Relaxed structures: R-3m Sb(0001) on I4/mmm Bi2O2Se(103)

6 cells of Sb(0001) on 3 of Bi2O2Se(103), with [2-1-10] along [3-1-1]; the film is strained by +2.6% and −1.5% in the plane and −0.8% along its normal. The learned potential PET-MAD placed the film on the substrate, for up to three pairs of terminations. DFT then relaxed up to 6 Å on each side of the interface, with the rest of the substrate held and the rest of the film rigid, and the same atoms of each slab alone.

The interface (Bi48O48Sb48Se24), relaxed in r2SCAN+rVV10:
168
Lattice="1.9422 8.4443 0 -11.6535 0 0 0 0 50.4" pbc="T T F"
O -9.74 6.685 7.169
O -5.855 6.685 7.169
O -1.971 6.685 7.169
Bi -9.734 4.446 7.698
Bi -5.85 4.446 7.698
Bi -1.965 4.446 7.698
Se -7.782 1.991 7.963
Se -3.897 1.991 7.963
Se -0.012 1.991 7.963
Bi -7.849 7.522 8.003
Bi -3.964 7.522 8.003
Bi -0.08 7.522 8.003
O -7.789 5.377 8.507
O -3.905 5.377 8.507
O -0.021 5.377 8.507
O -9.721 4.138 9.893
O -5.836 4.138 9.893
O -1.952 4.138 9.893
Bi -9.716 1.848 10.297
Bi -5.831 1.848 10.297
Bi -1.946 1.848 10.297
Se -9.685 7.634 10.527
Se -5.801 7.634 10.527
Se -1.916 7.634 10.527
Bi -7.78 4.982 10.846
Bi -3.896 4.982 10.846
Bi -0.011 4.982 10.846
O -7.777 2.798 11.314
O -3.892 2.798 11.314
O -0.008 2.798 11.314
O -9.711 1.405 12.678
O -5.827 1.405 12.678
O -1.942 1.405 12.678
Bi -7.769 7.597 13.214
Bi -3.884 7.597 13.214
Bi 0 7.597 13.214
Se -9.711 4.957 13.381
Se -5.827 4.957 13.381
Se -1.942 4.957 13.381
Bi -7.769 2.318 13.549
Bi -3.884 2.318 13.549
Bi 0 2.318 13.549
O -7.769 0.065 14.084
O -3.884 0.065 14.084
O 0 0.065 14.084
O -7.769 7.169 15.49
O -3.885 7.169 15.49
O 0 7.169 15.49
Bi -7.769 4.916 16.026
Bi -3.884 4.916 16.026
Bi 0 4.916 16.026
Se -9.711 2.277 16.193
Se -5.827 2.277 16.193
Se -1.942 2.277 16.193
Bi -9.711 8.082 16.36
Bi -5.827 8.082 16.36
Bi -1.942 8.082 16.36
O -9.711 5.829 16.896
O -5.827 5.829 16.896
O -1.942 5.829 16.896
O -7.769 4.489 18.301
O -3.885 4.489 18.301
O 0 4.489 18.301
Bi -7.769 2.236 18.837
Bi -3.884 2.236 18.837
Bi 0 2.236 18.837
Se -7.769 8.041 19.004
Se -3.884 8.041 19.004
Se 0 8.041 19.004
Bi -9.711 5.402 19.172
Bi -5.827 5.402 19.172
Bi -1.942 5.402 19.172
O -9.711 3.149 19.707
O -5.827 3.149 19.707
O -1.942 3.149 19.707
O -7.769 1.809 21.113
O -3.884 1.809 21.113
O 0 1.809 21.113
Bi -9.711 8 21.649
Bi -5.827 8 21.649
Bi -1.942 8 21.649
Se -7.769 5.361 21.816
Se -3.884 5.361 21.816
Se 0 5.361 21.816
Bi -9.711 2.721 21.983
Bi -5.827 2.721 21.983
Bi -1.942 2.721 21.983
O -9.711 0.469 22.519
O -5.827 0.469 22.519
O -1.942 0.469 22.519
O -9.73 7.534 23.892
O -5.807 7.541 23.89
O -1.934 7.545 23.895
Bi -9.689 5.341 24.387
Bi -5.795 5.34 24.387
Bi -1.92 5.362 24.383
Se -0.052 2.662 24.649
Se -7.789 2.651 24.661
Se -3.938 2.661 24.732
Bi -5.827 0.043 24.843
Bi -1.893 0.034 24.841
Bi -9.677 0.042 24.875
O -7.751 6.19 25.271
O -3.871 6.204 25.312
O 0.009 6.2 25.308
O -9.69 4.925 26.683
O -5.778 4.895 26.676
O -1.921 4.938 26.674
Bi -5.681 2.795 27.247
Bi -1.822 2.791 27.209
Se -5.858 8.3 27.231
Bi -9.62 2.771 27.254
Se -9.698 8.291 27.286
Se -1.972 8.233 27.363
Bi -7.744 5.85 27.496
Bi -3.817 5.892 27.526
Bi 0.031 5.911 27.523
O -7.756 3.596 28.043
O -3.775 3.574 28.101
O 0.017 3.626 28.062
Sb -2.526 1.038 30.301
Sb -4.773 8.048 30.424
Sb -9.973 2.4 30.512
Sb -5.811 3.901 30.521
Sb -1.63 5.232 30.529
Sb -9.03 6.598 30.548
Sb -4.952 1.48 31.893
Sb 0.112 7.144 31.929
Sb -9.181 0.024 31.968
Sb -0.816 2.837 31.953
Sb -8.268 4.241 32.056
Sb -4.054 5.715 32.059
Sb -0.043 0.467 34.268
Sb -7.489 1.866 34.264
Sb -3.284 3.282 34.254
Sb 0.914 4.684 34.254
Sb -6.525 6.087 34.275
Sb -2.313 7.503 34.268
Sb -2.516 0.902 35.769
Sb -9.961 2.31 35.769
Sb -5.753 3.717 35.769
Sb -1.545 5.124 35.769
Sb -8.99 6.532 35.769
Sb -4.782 7.939 35.769
Sb -4.999 1.39 38.011
Sb -0.791 2.797 38.011
Sb -8.236 4.205 38.011
Sb -4.028 5.612 38.011
Sb 0.18 7.02 38.011
Sb -7.265 8.427 38.011
Sb -0.035 0.419 39.494
Sb -7.48 1.826 39.494
Sb -3.272 3.233 39.494
Sb 0.937 4.641 39.494
Sb -6.509 6.048 39.494
Sb -2.3 7.456 39.494
Sb -2.516 0.828 41.816
Sb -9.962 2.236 41.816
Sb -5.753 3.643 41.816
Sb -1.545 5.05 41.816
Sb -8.991 6.458 41.816
Sb -4.782 7.865 41.816
Sb -4.994 1.27 43.302
Sb -0.786 2.677 43.302
Sb -8.231 4.084 43.302
Sb -4.023 5.492 43.302
Sb 0.185 6.899 43.302
Sb -7.26 8.306 43.302

The strained slab of R-3m Sb(0001) alone (Sb48), relaxed in r2SCAN+rVV10:
48
Lattice="1.9422 8.4443 0 -11.6535 0 0 0 0 25.92" pbc="T T F"
Sb -2.557 1.014 6.521
Sb -10.002 2.422 6.52
Sb -5.794 3.829 6.522
Sb -1.586 5.236 6.522
Sb -9.031 6.644 6.521
Sb -4.824 8.052 6.522
Sb -9.241 0.052 8.034
Sb -5.032 1.459 8.034
Sb -0.824 2.866 8.034
Sb -8.27 4.275 8.034
Sb -4.062 5.682 8.034
Sb 0.147 7.089 8.034
Sb -0.065 0.464 10.335
Sb -7.51 1.872 10.334
Sb -3.302 3.279 10.334
Sb 0.906 4.686 10.335
Sb -6.539 6.094 10.334
Sb -2.331 7.501 10.334
Sb -2.536 0.903 11.838
Sb -9.981 2.311 11.838
Sb -5.773 3.718 11.838
Sb -1.565 5.125 11.838
Sb -9.01 6.533 11.838
Sb -4.802 7.94 11.838
Sb -5.019 1.391 14.08
Sb -0.811 2.799 14.08
Sb -8.256 4.206 14.08
Sb -4.048 5.613 14.08
Sb 0.16 7.021 14.08
Sb -7.285 8.428 14.08
Sb -0.054 0.42 15.563
Sb -7.499 1.827 15.563
Sb -3.291 3.235 15.563
Sb 0.917 4.642 15.563
Sb -6.528 6.049 15.563
Sb -2.32 7.457 15.563
Sb -2.536 0.829 17.885
Sb -9.981 2.237 17.885
Sb -5.773 3.644 17.885
Sb -1.565 5.051 17.885
Sb -9.01 6.459 17.885
Sb -4.802 7.866 17.885
Sb -5.014 1.271 19.371
Sb -0.805 2.678 19.371
Sb -8.251 4.085 19.371
Sb -4.043 5.493 19.371
Sb 0.166 6.9 19.371
Sb -7.28 8.307 19.371
